Relaxed point defects in MgGeO3 (R-3)

Each is one defect in a periodic cell, named by the atoms that it adds and removes. Nearby atoms may have rearranged, and its site needn't be the most stable one. Unless it was free, the lattice is the bulk crystal's, which may come from another functional.

One O vacancy (Ge26Mg26O77), relaxed in r2SCAN:
129
Lattice="-2.4715 9.9883 4.5831 9.8859 -2.8538 4.5831 7.4144 7.1345 -4.5831" pbc="T T T"
Mg 7.407 7.119 -2.623
Mg 4.939 8.565 -2.047
Mg 7.411 4.275 -1.945
Mg 9.891 8.559 -1.929
O 4.272 4.205 -1.06
O 9.226 4.209 -1.059
O 6.573 5.879 -1.052
O 11.513 5.885 -1.071
O 3.973 7.032 -1.068
O 8.91 7.029 -1.063
O 6.748 8.482 -1.059
O 9.038 10.171 -1.065
O 6.449 11.32 -1.048
Ge 15.068 5.696 -0.418
Ge 2.452 1.413 -0.175
Ge 4.939 5.714 -0.18
Ge 9.897 5.721 -0.176
Ge 7.407 9.983 -0.178
Ge 4.935 14.266 -0.172
Ge 4.928 2.855 0.175
Ge 9.884 2.868 0.171
Ge 2.478 7.143 0.167
Ge 7.411 7.135 0.18
Ge 12.419 7.09 0.189
Ge 4.943 11.411 0.18
Ge 9.883 11.412 0.183
O 3.284 2.676 1.049
O 3.115 0.077 1.061
O 0.947 1.527 1.055
O 5.904 1.535 1.058
O 10.862 1.558 1.064
O 8.255 2.667 1.07
O 13.196 2.661 1.07
O 15.515 4.331 1.061
O 0.7 4.403 1.081
O 5.587 4.352 1.065
O 10.543 4.358 1.063
O 3.444 5.824 1.063
O 8.388 5.82 1.068
O 13.36 5.809 1.057
O 5.785 6.948 1.071
O 10.742 6.949 1.059
O 0.844 6.967 1.054
O 15.729 7.007 1.12
O 3.126 8.641 1.068
O 8.071 8.636 1.067
O 13.02 8.638 1.062
O 5.915 10.095 1.072
O 10.855 10.093 1.065
O 3.31 11.234 1.067
O 8.256 11.229 1.067
O 5.596 12.914 1.069
O 10.536 12.913 1.062
O 3.441 14.371 1.061
O 8.384 14.373 1.064
O 5.786 15.507 1.069
Mg 7.41 4.286 1.938
Mg 12.378 4.303 1.917
Mg 4.94 8.56 1.942
Mg 9.893 8.554 1.939
Mg 2.464 12.846 1.938
Mg 7.413 12.839 1.944
Mg 4.938 0.001 1.962
Mg 2.499 4.296 1.969
Mg 14.823 8.575 1.957
Mg 7.398 1.435 2.645
Mg 12.348 1.431 2.64
Mg 0.004 5.716 2.648
Mg 4.943 5.709 2.64
Mg 9.892 5.712 2.629
Mg 2.47 9.993 2.639
Mg 7.414 9.989 2.635
Mg 12.359 9.978 2.637
Mg 9.883 14.269 2.648
O 11.287 -0.15 3.514
O 6.436 -0.098 3.494
O 4.287 1.349 3.519
O 9.224 1.323 3.537
O 6.569 3.044 3.519
O 11.509 3.036 3.516
O 3.97 4.171 3.522
O 8.907 4.176 3.509
O 1.816 5.637 3.521
O 6.753 5.636 3.523
O 11.699 5.635 3.523
O -0.846 7.318 3.522
O 4.101 7.318 3.526
O 9.04 7.318 3.53
O 13.992 7.316 3.523
O 1.493 8.459 3.524
O 6.438 8.456 3.53
O 11.38 8.453 3.526
O -0.683 9.911 3.521
O 4.285 9.915 3.532
O 9.219 9.909 3.535
O 14.174 9.911 3.52
O 1.602 11.601 3.516
O 6.566 11.595 3.529
O 11.517 11.568 3.532
O 3.958 12.733 3.519
O 8.908 12.729 3.515
O 13.86 12.728 3.515
O 11.677 14.133 3.505
Ge 4.937 2.835 4.406
Ge 9.887 2.884 4.401
Ge 2.47 7.135 4.411
Ge 7.41 7.135 4.401
Ge 12.363 7.135 4.403
Ge 4.936 11.421 4.41
Ge 9.891 11.418 4.403
Ge 7.402 4.279 4.759
Ge -0.006 8.552 4.766
Ge 4.937 8.561 4.767
Ge 9.883 8.56 4.767
Ge 12.351 12.857 4.771
Ge 9.901 0.076 4.864
O 8.396 2.966 5.64
O 5.782 4.097 5.648
O 8.076 5.779 5.641
O 3.31 8.379 5.649
O 5.914 7.241 5.666
O 10.853 7.244 5.652
O 8.237 8.379 5.666
O 5.604 10.053 5.669
O 10.52 10.058 5.667
Mg 4.921 5.691 6.544
Mg 9.895 5.706 6.529
Mg 7.44 10.047 6.478
Mg 7.422 7.074 7.18
